Relaxed surfaces of Mg2Ir5GeB2 (P4/mbm)

Miller indices refer to the conventional cell with roughly a = 9.4 Å, c = 2.9 Å. A slab's termination, or an adsorbate's site, needn't be the most stable one. Unless it was free, the lattice is the bulk crystal's, which may come from another functional.

A (110) slab (16 B, 8 Ge, 40 Ir and 16 Mg atoms), relaxed in RPBE:
80
Lattice="5.9076 0 0 0 13.4763 0 0 0 27.7963" pbc="T T F"
Ge 0 6.879 7.301
Ge 0 13.335 7.301
B 2.954 10.107 7.885
Mg 0 3.369 8.282
Mg 2.954 3.369 8.262
Ir 1.492 8.657 8.272
Ir 4.416 8.657 8.272
Ir 1.492 11.557 8.272
Ir 4.416 11.557 8.272
B 0 10.107 8.731
Ir 1.468 0.932 9.066
Ir 4.44 0.932 9.066
Ir 1.468 5.806 9.066
Ir 4.44 5.806 9.066
B 0 1.652 10.445
B 0 5.086 10.445
B 2.954 1.689 10.472
Ir 1.483 3.369 10.549
Ir 4.425 3.369 10.549
B 2.954 5.049 10.472
Mg 2.954 7.744 10.5
Mg 2.954 12.47 10.5
Mg 0 7.742 10.611
Ir 1.466 10.107 10.599
Ir 4.441 10.107 10.599
Mg 0 12.473 10.611
Ir 1.478 0.971 11.976
Ir 4.429 0.971 11.976
Ir 1.478 5.767 11.976
Ir 4.429 5.767 11.976
B 0 10.107 12.151
B 2.954 10.107 12.164
Mg 0 3.369 12.884
Mg 2.954 3.369 12.895
Ir 1.479 8.668 12.974
Ir 4.429 8.668 12.974
Ir 1.479 11.546 12.974
Ir 4.429 11.546 12.974
Ge 2.954 0.003 13.892
Ge 0 6.741 13.904
Ge 2.954 6.736 13.892
Ge 0 13.474 13.904
Ir 1.475 1.93 14.823
Ir 4.433 1.93 14.823
Ir 1.475 4.808 14.823
Ir 4.433 4.808 14.823
Mg 0 10.107 14.901
Mg 2.954 10.107 14.912
B 0 3.369 15.632
B 2.954 3.369 15.645
Ir 1.476 7.71 15.82
Ir 4.432 7.71 15.82
Ir 1.476 12.505 15.82
Ir 4.432 12.505 15.82
Mg 2.954 1.004 17.185
Ir 1.488 3.369 17.197
Ir 4.42 3.369 17.197
Mg 2.954 5.734 17.185
Ir 1.471 10.107 17.247
Ir 4.437 10.107 17.247
Mg 0 1.006 17.296
Mg 0 5.732 17.296
B 0 8.427 17.325
B 0 11.787 17.325
B 2.954 8.39 17.352
B 2.954 11.824 17.352
Ir 1.486 7.67 18.731
Ir 4.422 7.67 18.731
Ir 1.486 12.544 18.731
Ir 4.422 12.544 18.731
B 2.954 3.369 19.066
Ir 1.462 1.919 19.524
Ir 4.446 1.919 19.524
Ir 1.462 4.819 19.524
Ir 4.446 4.819 19.524
Mg 0 10.107 19.534
Mg 2.954 10.107 19.514
B 0 3.369 19.912
Ge 2.954 0.141 20.495
Ge 2.954 6.597 20.495

A (110) slab with CO added as an adsorbate (32 B, 1 C, 16 Ge, 80 Ir, 32 Mg and 1 O atoms), relaxed in RPBE with the first 84 atoms held:
162
Lattice="11.8152 0 0 0 13.4763 0 0 0 27.7963" pbc="T T F"
Ge 0 6.879 6.051
Ge 5.908 6.879 6.051
Ge 0 13.335 6.051
Ge 5.908 13.335 6.051
B 2.954 10.107 6.635
B 8.861 10.107 6.635
Mg 0 3.369 7.032
Mg 2.954 3.369 7.012
Mg 5.908 3.369 7.032
Mg 8.861 3.369 7.012
Ir 1.492 8.657 7.022
Ir 4.416 8.657 7.022
Ir 7.4 8.657 7.022
Ir 10.323 8.657 7.022
Ir 1.492 11.557 7.022
Ir 4.416 11.557 7.022
Ir 7.4 11.557 7.022
Ir 10.323 11.557 7.022
B 0 10.107 7.481
B 5.908 10.107 7.481
Ir 1.468 0.932 7.816
Ir 4.44 0.932 7.816
Ir 7.375 0.932 7.816
Ir 10.347 0.932 7.816
Ir 1.468 5.806 7.816
Ir 4.44 5.806 7.816
Ir 7.375 5.806 7.816
Ir 10.347 5.806 7.816
B 0 1.652 9.195
B 2.954 1.689 9.222
B 5.908 1.652 9.195
B 8.861 1.689 9.222
B 2.954 5.049 9.222
B 8.861 5.049 9.222
B 0 5.086 9.195
B 5.908 5.086 9.195
Ir 1.483 3.369 9.299
Ir 4.425 3.369 9.299
Ir 7.39 3.369 9.299
Ir 10.332 3.369 9.299
Mg 2.954 7.744 9.25
Mg 8.861 7.744 9.25
Ir 1.466 10.107 9.349
Ir 4.441 10.107 9.349
Ir 7.374 10.107 9.349
Ir 10.349 10.107 9.349
Mg 2.954 12.47 9.25
Mg 8.861 12.47 9.25
Mg 0 7.742 9.361
Mg 5.908 7.742 9.361
Mg 0 12.473 9.361
Mg 5.908 12.473 9.361
Ir 1.478 0.971 10.726
Ir 4.429 0.971 10.726
Ir 7.386 0.971 10.726
Ir 10.337 0.971 10.726
Ir 1.478 5.767 10.726
Ir 4.429 5.767 10.726
Ir 7.386 5.767 10.726
Ir 10.337 5.767 10.726
B 0 10.107 10.901
B 2.954 10.107 10.914
B 5.908 10.107 10.901
B 8.861 10.107 10.914
Mg 0 3.369 11.634
Mg 2.954 3.369 11.645
Mg 5.908 3.369 11.634
Mg 8.861 3.369 11.645
Ir 1.479 8.668 11.724
Ir 4.429 8.668 11.724
Ir 7.387 8.668 11.724
Ir 10.336 8.668 11.724
Ir 1.479 11.546 11.724
Ir 4.429 11.546 11.724
Ir 7.387 11.546 11.724
Ir 10.336 11.546 11.724
Ge 2.954 0.003 12.642
Ge 8.861 0.003 12.642
Ge 2.954 6.736 12.642
Ge 8.861 6.736 12.642
Ge 0 6.741 12.654
Ge 5.908 6.741 12.654
Ge 0 13.474 12.654
Ge 5.908 13.474 12.654
Ir 1.473 1.935 13.561
Ir 4.433 1.93 13.564
Ir 7.383 1.93 13.564
Ir 10.342 1.935 13.561
Ir 1.475 4.819 13.575
Ir 4.434 4.812 13.571
Ir 7.382 4.812 13.571
Ir 10.34 4.819 13.575
Mg 0 10.11 13.667
Mg 2.946 10.105 13.68
Mg 5.908 10.105 13.653
Mg 8.869 10.105 13.68
B 0 3.367 14.376
B 2.955 3.369 14.386
B 5.908 3.366 14.372
B 8.86 3.369 14.386
Ir 1.483 7.712 14.615
Ir 4.438 7.716 14.572
Ir 7.377 7.716 14.572
Ir 10.332 7.712 14.615
Ir 1.477 12.484 14.564
Ir 4.435 12.496 14.562
Ir 7.381 12.496 14.562
Ir 10.339 12.484 14.564
Mg 2.967 1.019 15.895
Mg 8.848 1.019 15.895
Ir 1.489 3.373 15.937
Ir 4.423 3.371 15.937
Ir 7.392 3.371 15.937
Ir 10.326 3.373 15.937
Mg 2.96 5.725 15.93
Mg 8.855 5.725 15.93
Mg 0 1.022 16.006
Mg 5.908 1.008 16.028
Mg 0 5.718 16.046
B 0 8.45 16.008
Ir 4.438 10.107 16.013
Ir 7.377 10.107 16.013
Mg 5.908 5.746 16.058
B 2.951 8.415 16.094
B 5.908 8.406 16.092
B 8.864 8.415 16.094
Ir 1.449 10.115 16.075
Ir 10.366 10.115 16.075
B 0 11.834 16.087
B 2.971 11.831 16.092
B 5.908 11.788 16.067
B 8.844 11.831 16.092
Ir 4.367 7.684 17.49
Ir 7.449 7.684 17.49
Ir 4.435 12.549 17.481
Ir 7.38 12.549 17.481
Ir 1.528 12.625 17.457
Ir 10.287 12.625 17.457
Ir 1.411 7.677 17.579
Ir 10.404 7.677 17.579
B 2.964 3.351 17.812
B 8.851 3.351 17.812
Ir 1.47 1.911 18.254
Ir 4.456 1.907 18.266
Ir 7.359 1.907 18.266
Ir 10.346 1.911 18.254
Ir 1.475 4.78 18.278
Ir 4.46 4.788 18.263
Ir 7.355 4.788 18.263
Ir 10.34 4.78 18.278
Mg 2.972 10.146 18.268
Mg 5.908 10.11 18.295
Mg 8.843 10.146 18.268
Mg 0 10.737 18.476
B 5.908 3.344 18.7
B 0 3.35 18.655
C 0 8.263 18.874
Ge 2.98 0.151 19.266
Ge 8.835 0.151 19.266
Ge 3.002 6.525 19.277
Ge 8.813 6.525 19.277
O 0 9.126 19.781

A (110) slab with CO added as an adsorbate (32 B, 1 C, 16 Ge, 80 Ir, 32 Mg and 1 O atoms), relaxed in RPBE with the first 84 atoms held:
162
Lattice="11.8152 0 0 0 13.4763 0 0 0 27.7963" pbc="T T F"
Ge 0 6.879 6.051
Ge 5.908 6.879 6.051
Ge 0 13.335 6.051
Ge 5.908 13.335 6.051
B 2.954 10.107 6.635
B 8.861 10.107 6.635
Mg 0 3.369 7.032
Mg 2.954 3.369 7.012
Mg 5.908 3.369 7.032
Mg 8.861 3.369 7.012
Ir 1.492 8.657 7.022
Ir 4.416 8.657 7.022
Ir 7.4 8.657 7.022
Ir 10.323 8.657 7.022
Ir 1.492 11.557 7.022
Ir 4.416 11.557 7.022
Ir 7.4 11.557 7.022
Ir 10.323 11.557 7.022
B 0 10.107 7.481
B 5.908 10.107 7.481
Ir 1.468 0.932 7.816
Ir 4.44 0.932 7.816
Ir 7.375 0.932 7.816
Ir 10.347 0.932 7.816
Ir 1.468 5.806 7.816
Ir 4.44 5.806 7.816
Ir 7.375 5.806 7.816
Ir 10.347 5.806 7.816
B 0 1.652 9.195
B 2.954 1.689 9.222
B 5.908 1.652 9.195
B 8.861 1.689 9.222
B 2.954 5.049 9.222
B 8.861 5.049 9.222
B 0 5.086 9.195
B 5.908 5.086 9.195
Ir 1.483 3.369 9.299
Ir 4.425 3.369 9.299
Ir 7.39 3.369 9.299
Ir 10.332 3.369 9.299
Mg 2.954 7.744 9.25
Mg 8.861 7.744 9.25
Ir 1.466 10.107 9.349
Ir 4.441 10.107 9.349
Ir 7.374 10.107 9.349
Ir 10.349 10.107 9.349
Mg 2.954 12.47 9.25
Mg 8.861 12.47 9.25
Mg 0 7.742 9.361
Mg 5.908 7.742 9.361
Mg 0 12.473 9.361
Mg 5.908 12.473 9.361
Ir 1.478 0.971 10.726
Ir 4.429 0.971 10.726
Ir 7.386 0.971 10.726
Ir 10.337 0.971 10.726
Ir 1.478 5.767 10.726
Ir 4.429 5.767 10.726
Ir 7.386 5.767 10.726
Ir 10.337 5.767 10.726
B 0 10.107 10.901
B 2.954 10.107 10.914
B 5.908 10.107 10.901
B 8.861 10.107 10.914
Mg 0 3.369 11.634
Mg 2.954 3.369 11.645
Mg 5.908 3.369 11.634
Mg 8.861 3.369 11.645
Ir 1.479 8.668 11.724
Ir 4.429 8.668 11.724
Ir 7.387 8.668 11.724
Ir 10.336 8.668 11.724
Ir 1.479 11.546 11.724
Ir 4.429 11.546 11.724
Ir 7.387 11.546 11.724
Ir 10.336 11.546 11.724
Ge 2.954 0.003 12.642
Ge 8.861 0.003 12.642
Ge 2.954 6.736 12.642
Ge 8.861 6.736 12.642
Ge 0 6.741 12.654
Ge 5.908 6.741 12.654
Ge 0 13.474 12.654
Ge 5.908 13.474 12.654
Ir 1.479 1.928 13.583
Ir 4.432 1.937 13.619
Ir 7.383 1.929 13.581
Ir 10.344 1.928 13.573
Ir 1.473 4.812 13.578
Ir 4.431 4.812 13.601
Ir 7.385 4.813 13.58
Ir 10.342 4.809 13.578
Mg -0.001 10.107 13.642
Mg 5.907 10.107 13.647
Mg 2.955 10.108 13.655
Mg 8.859 10.107 13.655
B 0.003 3.364 14.392
B 2.95 3.373 14.386
B 5.904 3.375 14.37
B 8.868 3.367 14.368
Ir 1.479 7.709 14.561
Ir 4.431 7.706 14.572
Ir 7.384 7.707 14.571
Ir 10.332 7.709 14.562
Ir 1.479 12.51 14.57
Ir 4.429 12.506 14.57
Ir 7.388 12.504 14.568
Ir 10.338 12.507 14.567
Mg 8.858 1.006 15.943
Ir 7.364 3.384 15.947
Ir 10.31 3.368 15.943
Mg 0.006 1.009 16.033
Mg 2.967 1.014 15.958
Mg 5.905 0.997 16.006
Ir 1.499 3.381 15.952
Ir 4.419 3.448 16.026
Mg 8.852 5.738 15.967
Mg 11.814 5.729 16.037
Mg 2.962 5.752 15.972
B 11.804 8.434 16.03
Ir 1.47 10.106 15.984
Ir 4.435 10.106 15.988
Ir 7.375 10.108 15.988
Ir 10.339 10.108 15.983
B 0.001 11.776 16.042
Mg 5.911 5.762 16.087
B 2.955 8.396 16.088
B 5.912 8.426 16.059
B 8.853 8.393 16.099
B 2.952 11.821 16.095
B 5.91 11.777 16.068
B 8.862 11.82 16.095
Ir 1.455 7.681 17.448
Ir 4.419 7.716 17.497
Ir 7.389 7.714 17.502
Ir 10.331 7.691 17.47
Ir 1.474 12.521 17.483
Ir 4.429 12.523 17.48
Ir 7.395 12.524 17.485
Ir 10.346 12.524 17.477
B 2.975 3.321 17.84
B 5.941 3.301 17.849
B 8.907 3.343 17.888
Ir 4.447 1.816 18.241
Ir 7.42 1.848 18.212
Ir 1.47 1.896 18.278
Ir 10.391 1.896 18.276
Ir 1.489 4.796 18.284
Ir 7.44 4.81 18.262
Ir 10.393 4.81 18.269
Mg 2.954 10.123 18.253
Mg 5.908 10.113 18.286
Mg 8.858 10.108 18.257
Mg 11.808 10.113 18.266
Ir 4.516 4.747 18.517
B 0.025 3.356 18.678
Ge 2.923 0.081 19.24
Ge 8.914 0.092 19.234
Ge 8.908 6.612 19.219
Ge 2.881 6.68 19.191
C 4.93 4.851 20.349
O 5.198 4.828 21.482

A (110) slab (32 B, 16 Ge, 80 Ir and 32 Mg atoms), relaxed in RPBE with the first 84 atoms held:
160
Lattice="11.8152 0 0 0 13.4763 0 0 0 27.7963" pbc="T T F"
Ge 0 6.879 6.051
Ge 5.908 6.879 6.051
Ge 0 13.335 6.051
Ge 5.908 13.335 6.051
B 2.954 10.107 6.635
B 8.861 10.107 6.635
Mg 0 3.369 7.032
Mg 2.954 3.369 7.012
Mg 5.908 3.369 7.032
Mg 8.861 3.369 7.012
Ir 1.492 8.657 7.022
Ir 4.416 8.657 7.022
Ir 7.4 8.657 7.022
Ir 10.323 8.657 7.022
Ir 1.492 11.557 7.022
Ir 4.416 11.557 7.022
Ir 7.4 11.557 7.022
Ir 10.323 11.557 7.022
B 0 10.107 7.481
B 5.908 10.107 7.481
Ir 1.468 0.932 7.816
Ir 4.44 0.932 7.816
Ir 7.375 0.932 7.816
Ir 10.347 0.932 7.816
Ir 1.468 5.806 7.816
Ir 4.44 5.806 7.816
Ir 7.375 5.806 7.816
Ir 10.347 5.806 7.816
B 0 1.652 9.195
B 2.954 1.689 9.222
B 5.908 1.652 9.195
B 8.861 1.689 9.222
B 2.954 5.049 9.222
B 8.861 5.049 9.222
B 0 5.086 9.195
B 5.908 5.086 9.195
Ir 1.483 3.369 9.299
Ir 4.425 3.369 9.299
Ir 7.39 3.369 9.299
Ir 10.332 3.369 9.299
Mg 2.954 7.744 9.25
Mg 8.861 7.744 9.25
Ir 1.466 10.107 9.349
Ir 4.441 10.107 9.349
Ir 7.374 10.107 9.349
Ir 10.349 10.107 9.349
Mg 2.954 12.47 9.25
Mg 8.861 12.47 9.25
Mg 0 7.742 9.361
Mg 5.908 7.742 9.361
Mg 0 12.473 9.361
Mg 5.908 12.473 9.361
Ir 1.478 0.971 10.726
Ir 4.429 0.971 10.726
Ir 7.386 0.971 10.726
Ir 10.337 0.971 10.726
Ir 1.478 5.767 10.726
Ir 4.429 5.767 10.726
Ir 7.386 5.767 10.726
Ir 10.337 5.767 10.726
B 0 10.107 10.901
B 2.954 10.107 10.914
B 5.908 10.107 10.901
B 8.861 10.107 10.914
Mg 0 3.369 11.634
Mg 2.954 3.369 11.645
Mg 5.908 3.369 11.634
Mg 8.861 3.369 11.645
Ir 1.479 8.668 11.724
Ir 4.429 8.668 11.724
Ir 7.387 8.668 11.724
Ir 10.336 8.668 11.724
Ir 1.479 11.546 11.724
Ir 4.429 11.546 11.724
Ir 7.387 11.546 11.724
Ir 10.336 11.546 11.724
Ge 2.954 0.003 12.642
Ge 8.861 0.003 12.642
Ge 2.954 6.736 12.642
Ge 8.861 6.736 12.642
Ge 0 6.741 12.654
Ge 5.908 6.741 12.654
Ge 0 13.474 12.654
Ge 5.908 13.474 12.654
Ir 1.475 1.928 13.573
Ir 4.433 1.928 13.573
Ir 7.382 1.928 13.573
Ir 10.34 1.928 13.573
Ir 1.475 4.81 13.574
Ir 4.433 4.81 13.574
Ir 7.382 4.81 13.574
Ir 10.341 4.81 13.574
Mg 0 10.107 13.649
Mg 5.908 10.106 13.649
Mg 2.954 10.106 13.66
Mg 8.862 10.106 13.66
B 0 3.369 14.377
B 2.954 3.369 14.389
B 5.908 3.369 14.377
B 8.861 3.369 14.389
Ir 1.477 7.713 14.57
Ir 4.431 7.713 14.569
Ir 7.384 7.713 14.569
Ir 10.338 7.713 14.57
Ir 1.477 12.5 14.567
Ir 4.431 12.499 14.567
Ir 7.384 12.499 14.567
Ir 10.338 12.5 14.567
Mg 2.954 1.002 15.931
Mg 8.861 1.002 15.931
Ir 1.49 3.369 15.943
Ir 4.418 3.368 15.943
Ir 7.397 3.368 15.943
Ir 10.325 3.369 15.943
Mg 2.953 5.736 15.932
Mg 8.862 5.736 15.932
Mg 0 1.006 16.034
Mg 5.908 1.006 16.034
Mg 0 5.732 16.038
Mg 5.908 5.731 16.036
Ir 1.471 10.108 15.999
Ir 4.436 10.106 15.998
Ir 7.379 10.106 15.998
Ir 10.344 10.108 15.999
B 0 8.432 16.065
B 2.954 8.39 16.102
B 5.908 8.43 16.066
B 8.861 8.39 16.102
B 0 11.783 16.066
B 2.954 11.823 16.1
B 5.908 11.781 16.066
B 8.861 11.823 16.1
Ir 1.479 7.671 17.482
Ir 4.426 7.67 17.48
Ir 7.389 7.67 17.48
Ir 10.336 7.671 17.482
Ir 1.483 12.545 17.477
Ir 4.426 12.543 17.477
Ir 7.389 12.543 17.477
Ir 10.333 12.545 17.477
B 2.954 3.367 17.827
B 8.862 3.367 17.827
Ir 1.457 1.917 18.266
Ir 4.45 1.917 18.266
Ir 7.365 1.917 18.266
Ir 10.358 1.917 18.266
Ir 1.457 4.818 18.268
Ir 4.45 4.818 18.267
Ir 7.365 4.818 18.267
Ir 10.358 4.818 18.268
Mg 0 10.099 18.28
Mg 2.953 10.106 18.259
Mg 5.908 10.105 18.279
Mg 8.862 10.106 18.259
B 0 3.366 18.665
B 5.908 3.366 18.665
Ge 2.954 0.142 19.23
Ge 8.862 0.142 19.23
Ge 2.954 6.593 19.229
Ge 8.861 6.593 19.229
